Relaxed structures from a DFT study of interstitial H at the coincidence interface of NiAl(110) with O-terminated α-quartz SiO2(0001)

They can include metastable forms and reference structures, such as a clean host or a free molecule. Learned potentials proposed many of the starting structures, and made any amorphous part.

A periodic cell (Al92HNi92O96Si40), relaxed in r2SCAN with the first 54 atoms held:
321
Lattice="8.5906 0 0 0 20.2483 0 -0.2055 -1.1179 22.9978" pbc="T T T"
Al 0.323 1.729 0.011
Al 5.979 9.548 0.025
Al 0.394 13.598 -0.001
Ni 4.376 11.595 0.145
Ni 4.623 15.631 0.084
Ni 7.573 15.771 0.084
Al 6.074 5.73 0.183
Ni 1.766 19.882 0.2
Ni 4.412 19.917 0.238
Ni 7.407 20.069 0.189
Ni 7.306 3.6 0.286
Ni 2.131 4.267 0.263
Ni 1.568 7.398 0.301
Ni 7.726 11.599 0.334
Ni 4.506 3.777 0.377
Ni 7.671 7.635 0.387
Ni 3.167 9.546 0.438
Ni 1.755 11.624 0.533
O 2.204 10.683 20.132
Si 1.721 12.199 20.113
Si 6.151 -0.818 20.418
Si 1.805 7.101 20.401
Si 5.924 9.851 20.381
Si 6.051 14.707 20.443
Si 1.688 17.089 20.406
Si 5.831 4.633 20.533
Si 1.35 2.234 20.606
O 5.475 0.411 21.19
O 1.165 8.38 21.202
O 6.087 8.532 21.294
O 2.344 15.921 21.348
O 1.01 3.581 21.419
O 5.422 11.062 21.354
O 6.557 13.489 21.383
O 5.229 15.69 21.448
O 6.41 18.176 21.432
O 2.326 6.003 21.451
Al 2.36 9.73 21.535
O 0.728 17.831 21.503
O 6.87 3.853 21.569
O 1.46 12.817 21.64
O 1.416 0.973 21.668
O 4.889 5.296 21.715
Al -0.101 4.444 22.546
Al 3.287 5 22.596
Al 5.874 12.322 22.563
Al 5.809 16.915 22.613
Al 5.644 0.659 22.918
Al 0.334 8.46 22.94
Al 3.006 16.685 22.894
Al 0.069 16.781 22.876
Al 2.833 0.674 22.972
Al 2.891 12.56 22.989
Ni 1.487 14.754 22.977
Ni 4.699 13.732 1.82
Ni 4.66 17.79 1.836
Ni 7.374 17.814 1.768
Ni 7.428 13.737 1.921
Al 3.173 15.745 1.938
Ni 1.738 17.771 1.904
Ni 7.424 1.65 2.011
Al 0.363 3.654 2.036
Al 0.329 15.736 1.966
Al 6.059 15.76 1.974
Al 0.268 19.822 2.048
Ni 1.72 1.559 2.066
Ni 4.568 1.608 2.079
Ni 4.497 5.673 2.066
Ni 7.557 5.651 2.064
Al 6.01 7.649 2.086
Al 3.199 7.735 2.056
Ni 7.481 9.662 2.059
Al 6.047 11.709 2.067
Ni 1.757 13.705 2.095
Al 3.125 19.815 2.125
Al 6.003 19.863 2.063
Al 6.002 3.659 2.204
Ni 1.768 5.701 2.184
Ni 4.723 9.708 2.193
Al 3.269 11.687 2.249
Al 3.117 3.592 2.253
Al 0.372 7.698 2.267
Ni 1.691 9.719 2.313
Al 0.284 11.716 2.318
Al 0.272 17.77 3.917
Al 3.184 17.773 3.942
Al 6.031 13.748 4.041
Ni 1.751 15.75 3.954
Ni 4.616 15.771 3.969
Ni 7.462 15.751 3.991
Al 6.037 17.787 3.958
Al 0.281 1.591 4.096
Al 3.142 1.581 4.141
Al 6.037 1.593 4.114
Ni 7.494 3.615 4.115
Al 0.317 5.643 4.144
Al 6.036 5.634 4.109
Ni 4.611 7.65 4.082
Ni 7.443 7.645 4.108
Al 0.3 13.749 4.108
Al 3.214 13.745 4.075
Ni 1.687 19.811 4.079
Ni 4.6 19.802 4.069
Ni 7.458 19.806 4.071
Ni 1.683 3.612 4.181
Ni 4.594 3.609 4.173
Al 3.166 5.641 4.168
Ni 1.799 7.681 4.17
Al 0.287 9.699 4.221
Al 3.215 9.694 4.201
Al 6.07 9.688 4.166
Ni 1.775 11.714 4.24
Ni 4.662 11.713 4.214
Ni 7.426 11.746 4.218
Ni 1.721 17.799 5.893
Al 0.358 15.75 6.04
Al 3.138 15.76 6.03
Al 6.032 15.764 6.023
Ni 4.568 17.803 5.997
Ni 7.495 17.761 5.972
Ni 4.611 1.61 6.148
Ni 7.491 5.649 6.14
Al 6.036 7.653 6.135
Ni 4.605 13.75 6.135
Al 0.293 19.811 6.118
Al 3.136 19.826 6.084
Al 6.035 19.809 6.085
Ni 1.679 1.588 6.187
Ni 7.481 1.583 6.186
Al 0.301 3.626 6.218
Al 3.125 3.612 6.171
Al 6.071 3.604 6.182
Ni 4.615 5.606 6.155
Ni 1.714 5.666 6.181
Al 0.31 7.682 6.162
Al 3.202 7.663 6.155
Ni 1.752 9.713 6.221
Ni 4.637 9.685 6.222
Ni 7.465 9.709 6.194
Al 0.303 11.724 6.245
Al 3.21 11.717 6.219
Al 6.049 11.74 6.235
Ni 1.762 13.717 6.16
Ni 7.473 13.751 6.163
Ni 4.514 15.799 8
Ni 7.567 15.768 7.991
Al 0.344 17.772 7.965
Al 3.088 17.793 7.965
Al 6.043 17.753 7.956
Al 3.153 1.577 8.109
Ni 4.543 3.599 8.146
Al 3.161 5.637 8.144
Al 6.088 5.622 8.111
Ni 1.792 7.684 8.13
Ni 7.443 7.677 8.136
Ni 4.552 19.784 8.054
Ni 7.466 19.799 8.138
Al 6.042 1.53 8.168
Al 0.285 1.578 8.25
Al 0.285 5.687 8.23
Ni 4.609 7.651 8.156
Al 0.292 9.694 8.207
Al 3.198 9.679 8.196
Al 6.072 9.696 8.178
Al 0.352 13.732 8.181
Al 3.223 13.732 8.194
Al 5.964 13.829 8.194
Ni 1.724 19.832 8.222
Ni 1.725 3.623 8.305
Ni 7.551 3.607 8.278
Ni 1.811 11.726 8.264
Ni 4.64 11.704 8.272
Ni 7.4 11.769 8.329
Ni 1.779 15.706 8.298
Ni 4.587 17.743 9.758
Ni 7.451 17.827 9.802
Ni 6.049 15.761 9.908
Ni 4.554 1.579 10.007
Ni 1.778 5.648 10.03
Ni 4.668 5.694 9.966
Ni 4.68 9.648 10.029
Ni 7.401 13.753 9.965
Ni 1.68 17.795 9.95
Ni 1.843 1.575 10.062
Al 5.969 3.599 10.079
Ni 7.397 5.597 10.146
Ni 0.332 7.632 10.059
Ni 7.447 9.601 10.107
Ni 1.727 9.708 10.053
Ni 1.809 13.65 10.108
Ni 7.379 1.64 10.162
Al 6.082 7.66 10.225
Ni 5.921 19.733 10.164
Al 0.137 -0.404 10.334
Al 0.302 11.756 10.311
Al 0.202 15.828 10.312
Al 3.34 15.791 10.348
Al 3.143 7.672 10.416
Al 3.256 11.615 10.356
Al 3.312 19.721 10.444
Al 3.248 3.666 10.499
Al 0.397 3.582 10.606
Al 6.039 11.762 10.589
H 6.41 14.603 10.945
O 4.549 12.321 11.645
O 3.158 14.527 11.65
O 7.645 11.259 11.682
Al 5.969 17.374 11.672
O 0.297 15.378 12.034
Al 5.53 0.878 12.099
Al 0.945 8.02 12.209
Al 1.368 18.358 12.176
O 0.329 -0.428 12.306
O 3.634 4.141 12.27
O 0.647 4.178 12.309
Al 5.268 5.391 12.286
O 7.076 5.586 12.299
O 2.772 7.946 12.291
O 2.93 19.2 12.515
O 7.118 1.435 12.616
Si 3.94 13.505 12.659
O 4.597 17.142 12.747
O 7.234 17.349 12.869
O 0.481 9.416 13.104
O 4.465 1.726 13.176
Si 8.355 5.181 13.179
O 4.996 6.847 13.162
Si 8.157 10.713 13.175
Si 8.236 16.177 13.234
Si 8.286 0.655 13.37
Si 4.027 18.437 13.443
Si 4.012 3.183 13.529
Si 3.829 7.827 13.543
O 5.117 14.263 13.496
O 0.633 6.601 13.691
O 2.946 12.716 13.705
O 0.986 17.268 13.698
O 5.247 19.524 13.714
O 0.396 11.955 13.819
O 0.796 1.694 13.927
O 5.295 4.191 13.954
O 4.415 9.268 13.993
O 6.81 10.389 13.983
O 7.573 15.169 14.327
O 7.657 -0.161 14.642
O 7.8 4.588 14.6
O 2.923 3.093 14.714
Si 1.751 12.183 14.687
O 2.99 7.179 14.767
Si 6.096 14.591 14.76
O 3.283 17.989 14.816
Si 5.709 9.657 14.886
Si 6.163 -0.581 15.086
Si 1.818 17.406 15.147
Si 1.726 2.098 15.18
Si 6.324 4.404 15.23
Si 1.459 6.938 15.16
O 2.028 10.777 15.467
O 6.293 8.318 15.596
O 6.264 13.198 15.554
O 1.743 15.92 15.686
O 2.214 0.695 15.815
O 0.946 8.31 15.843
O 1.501 13.308 15.821
O 5.46 15.697 15.768
O 6.135 18.262 15.84
O 5.471 0.564 15.977
O 5.852 5.71 16.035
O 5.289 10.729 16.006
O 6.228 3.089 16.128
O 1.402 5.652 16.114
O 1.141 18.482 16.122
O 0.971 2.975 16.314
Si 1.544 9.668 16.558
Si 6.061 7.172 16.708
Si 5.733 12.136 16.653
Si 1.573 14.659 16.683
Si 5.757 16.966 16.732
Si 1.708 -0.426 16.864
Si 5.674 1.82 16.962
Si 1.235 4.367 17.094
O 2.833 9.264 17.438
O 4.399 12.658 17.386
O 0.361 10.254 17.493
O 0.199 14.797 17.523
O 4.252 2.204 17.628
O 7.392 7.073 17.63
O 4.762 7.497 17.599
O 2.875 14.734 17.63
O 4.404 17.225 17.59
O 0.465 0.141 17.697
O 6.926 11.933 17.701
O 7.052 16.741 17.676
O 2.985 -0.796 17.762
O -0.119 4.639 17.948
O 2.575 4.221 18.024
O 6.75 1.433 18.078
Si 3.864 8.546 18.445
Si 3.842 13.734 18.443
Si 8.054 11.134 18.518
Si 8.141 15.901 18.52
Si 3.873 18.392 18.593
Si 3.601 3.172 18.744
Si 7.952 5.989 18.687
Si 8.037 0.766 18.767
O 0.803 16.753 19.09
O 4.819 9.604 19.199
O 0.372 12.282 19.232
O 5.106 14.42 19.16
O 5.212 19.063 19.155
O 0.652 6.563 19.433
O 4.847 3.883 19.507
O 0.175 1.966 19.551
O 3.048 7.69 19.556
O 7.334 10.211 19.634
O 2.929 13.097 19.585
O 6.74 5.651 19.696
O 7.592 -0.397 19.785
O 2.766 2.32 19.83
O 7.416 15.312 19.826
O 2.964 17.902 19.828

A periodic cell (Al92HNi92O96Si40), relaxed in r2SCAN with the first 54 atoms held:
321
Lattice="8.5906 0 0 0 20.2483 0 -0.2055 -1.1179 22.9978" pbc="T T T"
Al 0.323 1.729 0.011
Al 5.979 9.548 0.025
Al 0.394 13.598 -0.001
Ni 4.376 11.595 0.145
Ni 4.623 15.631 0.084
Ni 7.573 15.771 0.084
Al 6.074 5.73 0.183
Ni 1.766 19.882 0.2
Ni 4.412 19.917 0.238
Ni 7.407 20.069 0.189
Ni 7.306 3.6 0.286
Ni 2.131 4.267 0.263
Ni 1.568 7.398 0.301
Ni 7.726 11.599 0.334
Ni 4.506 3.777 0.377
Ni 7.671 7.635 0.387
Ni 3.167 9.546 0.438
Ni 1.755 11.624 0.533
O 2.204 10.683 20.132
Si 1.721 12.199 20.113
Si 6.151 -0.818 20.418
Si 1.805 7.101 20.401
Si 5.924 9.851 20.381
Si 6.051 14.707 20.443
Si 1.688 17.089 20.406
Si 5.831 4.633 20.533
Si 1.35 2.234 20.606
O 5.475 0.411 21.19
O 1.165 8.38 21.202
O 6.087 8.532 21.294
O 2.344 15.921 21.348
O 1.01 3.581 21.419
O 5.422 11.062 21.354
O 6.557 13.489 21.383
O 5.229 15.69 21.448
O 6.41 18.176 21.432
O 2.326 6.003 21.451
Al 2.36 9.73 21.535
O 0.728 17.831 21.503
O 6.87 3.853 21.569
O 1.46 12.817 21.64
O 1.416 0.973 21.668
O 4.889 5.296 21.715
Al -0.101 4.444 22.546
Al 3.287 5 22.596
Al 5.874 12.322 22.563
Al 5.809 16.915 22.613
Al 5.644 0.659 22.918
Al 0.334 8.46 22.94
Al 3.006 16.685 22.894
Al 0.069 16.781 22.876
Al 2.833 0.674 22.972
Al 2.891 12.56 22.989
Ni 1.487 14.754 22.977
Ni 4.696 13.734 1.83
Ni 4.66 17.793 1.837
Ni 7.374 17.816 1.771
Ni 7.424 13.742 1.914
Al 3.174 15.749 1.941
Ni 1.736 17.772 1.903
Ni 7.423 1.655 2.009
Al 0.363 3.659 2.033
Al 0.326 15.739 1.968
Al 6.057 15.764 1.977
Al 0.268 19.825 2.046
Ni 1.721 1.562 2.065
Ni 4.567 1.611 2.074
Ni 4.499 5.676 2.071
Ni 7.554 5.653 2.068
Al 3.198 7.738 2.06
Al 6.011 7.652 2.089
Ni 7.48 9.665 2.06
Al 6.048 11.713 2.064
Ni 1.757 13.709 2.096
Al 3.124 19.817 2.123
Al 6.003 19.867 2.062
Al 6.001 3.665 2.203
Ni 1.768 5.705 2.186
Ni 4.724 9.711 2.191
Al 3.267 11.689 2.248
Al 3.117 3.598 2.251
Al 0.37 7.7 2.269
Ni 1.688 9.723 2.312
Al 0.281 11.722 2.315
Al 0.269 17.777 3.919
Al 3.185 17.779 3.942
Al 6.033 13.758 4.044
Ni 1.752 15.758 3.952
Ni 4.62 15.781 3.979
Ni 7.455 15.76 4.003
Al 6.037 17.797 3.964
Al 0.281 1.599 4.091
Al 3.14 1.588 4.136
Al 6.034 1.601 4.11
Ni 7.494 3.624 4.111
Al 0.318 5.649 4.148
Al 6.031 5.642 4.115
Ni 7.444 7.649 4.117
Ni 4.614 7.663 4.088
Al 0.297 13.759 4.108
Al 3.217 13.753 4.078
Ni 1.686 19.818 4.076
Ni 4.598 19.811 4.064
Ni 7.457 19.818 4.067
Ni 1.685 3.617 4.175
Ni 4.589 3.616 4.169
Al 3.166 5.652 4.17
Ni 1.792 7.689 4.175
Al 0.278 9.705 4.218
Al 3.212 9.703 4.198
Al 6.077 9.694 4.162
Ni 1.766 11.723 4.231
Ni 4.671 11.723 4.201
Ni 7.425 11.755 4.218
Ni 1.721 17.808 5.886
Al 0.358 15.76 6.041
Al 3.138 15.77 6.033
Al 6.029 15.773 6.046
Ni 4.569 17.811 6.001
Ni 7.489 17.772 5.983
Ni 4.603 1.625 6.139
Ni 7.489 5.657 6.142
Al 6.034 7.663 6.148
Ni 1.77 13.724 6.148
Al 0.292 19.822 6.112
Al 3.135 19.837 6.082
Al 6.032 19.823 6.079
Ni 1.681 1.6 6.181
Ni 7.481 1.596 6.172
Al 0.303 3.64 6.211
Al 3.122 3.627 6.172
Al 6.066 3.62 6.177
Ni 4.605 5.624 6.167
Ni 1.719 5.683 6.187
Al 0.308 7.694 6.177
Al 3.2 7.68 6.155
Ni 1.721 9.723 6.203
Ni 4.659 9.698 6.195
Ni 7.468 9.71 6.212
Al 0.298 11.733 6.245
Al 3.207 11.727 6.198
Al 6.052 11.753 6.237
Ni 4.61 13.758 6.153
Ni 7.463 13.765 6.164
Ni 4.489 15.811 8.031
Ni 7.587 15.777 8.021
Al 0.354 17.79 7.956
Al 3.079 17.812 7.96
Al 6.033 17.778 7.963
Al 6.036 1.548 8.142
Al 3.151 1.597 8.107
Ni 4.545 3.62 8.148
Al 6.089 5.649 8.115
Ni 1.81 7.712 8.149
Al 3.197 9.705 8.115
Al 0.361 13.744 8.145
Ni 4.551 19.802 8.057
Ni 7.467 19.811 8.133
Ni 1.719 -0.397 8.222
Al 0.283 1.595 8.234
Al 3.152 5.648 8.162
Al 0.279 5.714 8.221
Ni 4.588 7.675 8.178
Ni 7.438 7.713 8.155
Al 6.053 9.718 8.203
Al 3.214 13.752 8.19
Al 5.963 13.846 8.232
Ni 1.716 3.64 8.303
Ni 7.546 3.631 8.261
Al 0.308 9.709 8.264
Ni 1.809 11.738 8.262
Ni 4.627 11.721 8.254
Ni 7.404 11.782 8.332
Ni 1.776 15.723 8.294
Ni 6.079 15.851 9.846
Ni 4.553 17.769 9.763
Ni 7.469 17.844 9.794
Ni 7.496 13.816 9.941
Ni 4.567 1.593 9.995
Ni 1.732 5.633 10.038
Ni 4.678 5.694 9.971
Ni 4.569 9.652 10.04
Ni 1.675 17.83 9.958
Ni 1.833 1.589 10.055
Ni 7.363 1.647 10.121
Al 5.979 3.613 10.076
Ni 0.341 7.66 10.059
Ni 7.406 9.613 10.133
Ni 1.877 9.737 10.076
Ni 1.773 13.684 10.1
Ni 7.41 5.623 10.151
Al 6.052 7.681 10.225
Ni 5.922 19.741 10.176
Al 3.281 11.747 10.311
Al 0.31 11.763 10.299
Al 0.233 15.881 10.316
Al 3.296 -0.49 10.428
Al 0.12 -0.373 10.351
Al 3.123 7.61 10.439
Al 3.285 15.835 10.359
Al 3.244 3.671 10.495
Al 6.044 11.764 10.52
Al 0.382 3.57 10.615
H 3.26 9.987 11.02
O 4.58 12.39 11.603
O 7.662 11.234 11.659
O 3.156 14.571 11.666
Al 6.008 17.526 11.662
O 0.189 15.352 12.02
Al 5.545 0.898 12.092
Al 0.947 7.977 12.221
Al 1.362 18.379 12.184
O 0.307 -0.417 12.318
O 3.631 4.143 12.268
O 0.648 4.163 12.319
Al 5.277 5.381 12.29
O 7.084 5.579 12.302
O 2.767 7.862 12.318
Si 3.95 13.534 12.65
O 2.908 19.215 12.555
O 7.096 1.453 12.691
O 4.607 17.179 12.677
O 7.226 17.385 12.902
O 4.43 1.713 13.146
O 0.496 9.396 13.089
Si 8.355 5.165 13.189
O 5.009 6.821 13.192
Si 8.169 10.691 13.157
Si 8.208 16.19 13.239
Si 8.274 0.655 13.401
Si 4.023 18.433 13.441
Si 4.005 3.174 13.52
O 5.136 14.286 13.478
Si 3.833 7.791 13.564
O 0.634 6.586 13.705
O 2.964 12.718 13.687
O 0.99 17.242 13.681
O 5.242 19.511 13.737
O 0.413 11.937 13.792
O 0.797 1.686 13.947
O 5.3 4.165 13.947
O 4.415 9.244 13.988
O 6.819 10.367 13.963
O 7.568 15.189 14.35
O 7.798 4.576 14.609
O 7.661 -0.181 14.669
O 2.926 3.092 14.716
Si 1.763 12.175 14.666
O 2.997 7.158 14.799
Si 6.093 14.599 14.765
O 3.302 17.923 14.806
Si 5.713 9.644 14.872
Si 6.16 -0.59 15.102
Si 1.821 17.385 15.134
Si 1.734 2.095 15.19
Si 6.318 4.393 15.23
Si 1.459 6.929 15.174
O 2.038 10.773 15.455
O 6.252 13.197 15.544
O 6.297 8.311 15.594
O 1.721 15.909 15.691
O 2.229 0.696 15.826
O 0.95 8.31 15.84
O 1.5 13.3 15.799
O 5.443 15.693 15.774
O 6.128 18.259 15.868
O 5.466 0.563 15.981
O 5.844 5.703 16.027
O 5.294 10.726 15.983
O 6.224 3.087 16.14
O 1.388 5.648 16.133
O 1.154 18.482 16.092
O 0.977 2.969 16.327
Si 1.554 9.667 16.551
Si 5.736 12.127 16.643
Si 6.062 7.162 16.703
Si 1.573 14.641 16.678
Si 5.756 16.954 16.745
Si 1.714 -0.436 16.857
Si 5.675 1.814 16.968
Si 1.234 4.359 17.109
O 2.844 9.262 17.43
O 4.407 12.637 17.394
O 0.376 10.254 17.492
O 0.208 14.77 17.537
O 4.253 2.194 17.639
O 7.396 7.057 17.62
O 4.769 7.492 17.601
O 2.885 14.714 17.611
O 4.41 17.202 17.617
O 0.471 0.119 17.698
O 6.938 11.923 17.681
O 7.062 16.716 17.669
O 2.99 -0.817 17.752
O 2.579 4.219 18.032
O -0.118 4.625 17.967
O 6.758 1.423 18.076
Si 3.868 8.543 18.443
Si 3.848 13.723 18.439
Si 8.059 11.13 18.513
Si 8.15 15.884 18.522
Si 3.876 18.384 18.599
Si 7.952 5.983 18.69
Si 8.045 0.756 18.765
Si 3.604 3.168 18.75
O 0.811 16.743 19.087
O 4.818 9.603 19.2
O 0.371 12.279 19.233
O 5.109 14.414 19.158
O 5.213 19.064 19.155
O 0.65 6.565 19.433
O 0.184 1.959 19.544
O 4.851 3.881 19.507
O 3.047 7.689 19.552
O 7.332 10.21 19.627
O 2.928 13.098 19.582
O 6.738 5.656 19.7
O 7.595 -0.401 19.788
O 2.771 2.319 19.839
O 7.419 15.311 19.831
O 2.962 17.909 19.837

A periodic cell (Al92HNi92O96Si40), relaxed in r2SCAN with the first 54 atoms held:
321
Lattice="8.5906 0 0 0 20.2483 0 -0.2055 -1.1179 22.9978" pbc="T T T"
Al 0.323 1.729 0.011
Al 5.979 9.548 0.025
Al 0.394 13.598 -0.001
Ni 4.376 11.595 0.145
Ni 4.623 15.631 0.084
Ni 7.573 15.771 0.084
Al 6.074 5.73 0.183
Ni 1.766 19.882 0.2
Ni 4.412 19.917 0.238
Ni 7.407 20.069 0.189
Ni 7.306 3.6 0.286
Ni 2.131 4.267 0.263
Ni 1.568 7.398 0.301
Ni 7.726 11.599 0.334
Ni 4.506 3.777 0.377
Ni 7.671 7.635 0.387
Ni 3.167 9.546 0.438
Ni 1.755 11.624 0.533
O 2.204 10.683 20.132
Si 1.721 12.199 20.113
Si 6.151 -0.818 20.418
Si 1.805 7.101 20.401
Si 5.924 9.851 20.381
Si 6.051 14.707 20.443
Si 1.688 17.089 20.406
Si 5.831 4.633 20.533
Si 1.35 2.234 20.606
O 5.475 0.411 21.19
O 1.165 8.38 21.202
O 6.087 8.532 21.294
O 2.344 15.921 21.348
O 1.01 3.581 21.419
O 5.422 11.062 21.354
O 6.557 13.489 21.383
O 5.229 15.69 21.448
O 6.41 18.176 21.432
O 2.326 6.003 21.451
Al 2.36 9.73 21.535
O 0.728 17.831 21.503
O 6.87 3.853 21.569
O 1.46 12.817 21.64
O 1.416 0.973 21.668
O 4.889 5.296 21.715
Al -0.101 4.444 22.546
Al 3.287 5 22.596
Al 5.874 12.322 22.563
Al 5.809 16.915 22.613
Al 5.644 0.659 22.918
Al 0.334 8.46 22.94
Al 3.006 16.685 22.894
Al 0.069 16.781 22.876
Al 2.833 0.674 22.972
Al 2.891 12.56 22.989
Ni 1.487 14.754 22.977
Ni 4.696 13.731 1.825
Ni 4.661 17.789 1.837
Ni 7.375 17.81 1.772
Ni 7.425 13.734 1.917
Al 3.174 15.744 1.942
Ni 1.736 17.766 1.906
Ni 7.423 1.647 2.009
Al 0.364 3.65 2.035
Al 0.328 15.732 1.971
Al 6.057 15.758 1.978
Al 0.268 19.817 2.048
Ni 1.72 1.554 2.066
Ni 4.568 1.604 2.077
Ni 7.557 5.647 2.063
Ni 4.498 5.67 2.067
Al 6.011 7.644 2.086
Al 3.2 7.731 2.054
Ni 7.48 9.66 2.056
Al 6.045 11.707 2.061
Ni 1.758 13.704 2.094
Al 3.125 19.809 2.125
Al 6.003 19.859 2.063
Al 6.001 3.655 2.203
Ni 1.768 5.698 2.182
Ni 4.726 9.701 2.187
Al 3.272 11.681 2.244
Al 3.117 3.588 2.251
Al 0.37 7.693 2.267
Ni 1.689 9.714 2.307
Al 0.284 11.713 2.314
Al 0.27 17.761 3.924
Al 3.186 17.766 3.945
Al 6.027 13.743 4.041
Ni 1.756 15.738 3.96
Ni 7.451 15.745 4.004
Ni 4.621 15.769 3.984
Al 6.038 17.783 3.966
Al 0.281 1.584 4.095
Al 3.141 1.573 4.139
Al 6.035 1.587 4.113
Ni 7.495 3.608 4.111
Al 0.317 5.635 4.143
Al 6.037 5.628 4.109
Ni 4.611 7.647 4.081
Ni 7.444 7.64 4.11
Al 0.296 13.743 4.103
Al 3.23 13.741 4.069
Ni 1.687 19.801 4.078
Ni 4.6 19.797 4.069
Ni 7.457 19.803 4.069
Ni 1.683 3.603 4.178
Ni 4.592 3.605 4.17
Al 3.165 5.635 4.165
Ni 1.798 7.673 4.166
Al 0.287 9.693 4.212
Al 3.213 9.685 4.192
Al 6.071 9.678 4.158
Ni 1.786 11.707 4.223
Ni 4.663 11.702 4.212
Ni 7.414 11.739 4.202
Ni 1.722 17.786 5.89
Al 0.356 15.738 6.04
Al 3.142 15.75 6.045
Ni 7.49 17.748 5.989
Ni 4.571 17.789 6.007
Ni 4.605 1.601 6.143
Ni 7.492 5.637 6.143
Al 6.037 7.639 6.132
Al 3.2 7.652 6.149
Ni 1.793 13.708 6.109
Ni 7.445 13.741 6.148
Al 6.031 15.752 6.054
Al 0.293 19.799 6.116
Al 3.136 19.815 6.086
Al 6.033 19.8 6.085
Ni 1.681 1.577 6.186
Ni 7.481 1.571 6.181
Al 0.302 3.616 6.213
Al 3.123 3.603 6.17
Al 6.069 3.594 6.177
Ni 4.612 5.595 6.152
Ni 1.713 5.657 6.18
Al 0.31 7.67 6.158
Ni 1.747 9.704 6.212
Ni 4.639 9.669 6.204
Ni 7.468 9.691 6.184
Al 0.303 11.711 6.211
Al 3.208 11.706 6.213
Al 6.052 11.728 6.23
Ni 4.615 13.737 6.17
Ni 7.596 15.745 8.034
Ni 4.492 15.779 8.043
Al 0.355 17.765 7.963
Al 3.08 17.786 7.969
Al 6.034 17.75 7.972
Al 3.153 1.57 8.112
Ni 4.543 3.591 8.144
Al 3.16 5.626 8.142
Al 6.084 5.615 8.108
Ni 4.603 7.642 8.147
Ni 1.797 7.676 8.125
Ni 7.442 7.664 8.136
Al 0.37 13.717 8.067
Ni 4.551 19.774 8.063
Ni 7.468 19.784 8.136
Al 6.037 1.521 8.153
Al 0.283 1.572 8.243
Al 0.286 5.678 8.229
Al 0.296 9.674 8.2
Al 3.197 9.674 8.176
Al 6.067 9.682 8.163
Ni 1.781 11.712 8.248
Ni 4.644 11.689 8.248
Al 3.21 13.715 8.216
Ni 1.719 19.83 8.226
Ni 1.723 3.616 8.304
Ni 7.546 3.602 8.267
Ni 7.42 11.741 8.31
Al 5.972 13.813 8.27
Ni 1.765 15.702 8.307
Ni 4.555 17.735 9.771
Ni 7.471 17.823 9.804
Ni 7.606 13.789 9.93
Ni 6.091 15.827 9.864
Ni 4.566 1.574 10.005
Ni 1.779 5.638 10.029
Ni 4.665 5.684 9.963
Ni 4.667 9.644 10.013
Ni 1.748 9.698 10.046
Ni 1.675 17.814 9.965
Ni 1.837 1.577 10.059
Ni 7.364 1.635 10.137
Al 5.97 3.596 10.077
Ni 7.394 5.595 10.144
Ni 0.34 7.623 10.053
Ni 7.435 9.573 10.086
Ni 1.691 13.65 10.088
Al 6.063 7.65 10.217
Ni 5.921 19.723 10.18
Al 0.12 -0.392 10.348
Al 3.264 11.633 10.319
Al 0.302 11.678 10.308
Al 3.144 7.662 10.414
Al 3.278 15.795 10.355
Al 0.226 15.861 10.385
Al 3.302 19.736 10.44
Al 3.247 3.658 10.499
Al 6.044 11.737 10.536
Al 0.39 3.576 10.604
H 0.297 13.438 10.94
O 4.579 12.363 11.602
O 7.619 11.24 11.674
O 3.18 14.558 11.669
Al 6.011 17.521 11.677
Al 5.541 0.876 12.112
O 0.249 15.489 12.118
Al 0.95 8.024 12.204
Al 1.37 18.39 12.196
O 0.322 -0.4 12.311
O 3.633 4.148 12.267
O 0.647 4.181 12.304
Al 5.272 5.393 12.284
O 7.081 5.595 12.296
O 2.776 7.953 12.289
O 2.924 19.233 12.537
Si 3.966 13.52 12.647
O 7.103 1.454 12.671
O 4.601 17.189 12.691
O 7.197 17.453 12.955
O 0.467 9.412 13.098
O 4.443 1.727 13.155
Si 8.359 5.186 13.176
O 4.996 6.847 13.161
Si 8.154 10.717 13.166
Si 8.198 16.283 13.317
Si 8.284 0.668 13.392
Si 4.03 18.456 13.44
Si 4.012 3.186 13.523
Si 3.836 7.835 13.54
O 5.155 14.276 13.478
O 0.641 6.604 13.688
O 2.979 12.715 13.692
O 0.969 17.346 13.747
O 5.252 19.54 13.724
O 0.421 11.96 13.777
O 0.803 1.703 13.939
O 5.302 4.188 13.946
O 4.43 9.276 13.982
O 6.823 10.414 14.006
O 7.553 15.25 14.396
O 7.804 4.595 14.597
O 7.672 -0.165 14.664
O 2.933 3.104 14.717
Si 1.766 12.191 14.663
O 2.994 7.197 14.767
Si 6.085 14.618 14.778
O 3.307 17.985 14.816
Si 5.713 9.67 14.888
Si 6.172 -0.578 15.096
Si 1.736 2.109 15.187
Si 6.328 4.409 15.225
Si 1.463 6.948 15.157
Si 1.84 17.427 15.173
O 2.028 10.787 15.456
O 6.294 8.329 15.598
O 6.258 13.219 15.562
O 1.751 15.931 15.68
O 2.226 0.708 15.825
O 0.947 8.32 15.838
O 1.506 13.322 15.791
O 5.407 15.705 15.779
O 6.131 18.267 15.852
O 5.478 0.573 15.98
O 5.854 5.718 16.025
O 5.282 10.741 16.005
O 6.233 3.098 16.13
O 1.408 5.664 16.115
O 1.183 18.488 16.175
O 0.98 2.987 16.319
Si 1.546 9.679 16.55
Si 6.059 7.178 16.704
Si 5.73 12.146 16.653
Si 1.574 14.665 16.669
Si 5.735 16.972 16.739
Si 1.723 -0.398 16.89
Si 5.675 1.831 16.962
Si 1.239 4.38 17.096
O 2.833 9.274 17.434
O 4.395 12.662 17.389
O 0.361 10.265 17.486
O 0.199 14.804 17.51
O 4.249 2.218 17.62
O 7.387 7.079 17.631
O 4.757 7.501 17.592
O 2.869 14.733 17.627
O 4.379 17.244 17.59
O 0.465 0.167 17.701
O 6.925 11.939 17.7
O 7.032 16.728 17.679
O 2.997 -0.744 17.8
O -0.119 4.648 17.943
O 2.575 4.236 18.031
O 6.742 1.443 18.087
Si 3.861 8.55 18.441
Si 3.838 13.738 18.443
Si 8.052 11.138 18.515
Si 8.138 15.899 18.516
Si 3.868 18.41 18.603
Si 3.599 3.179 18.743
Si 7.949 5.994 18.687
Si 8.031 0.777 18.773
O 0.8 16.751 19.09
O 4.818 9.603 19.2
O 0.372 12.283 19.233
O 5.101 14.425 19.161
O 5.22 19.057 19.156
O 0.647 6.565 19.436
O 4.845 3.881 19.511
O 3.044 7.691 19.55
O 0.165 1.976 19.561
O 7.332 10.212 19.629
O 2.928 13.1 19.586
O 6.737 5.651 19.694
O 7.592 -0.394 19.784
O 2.761 2.318 19.822
O 7.419 15.305 19.823
O 2.959 17.91 19.834
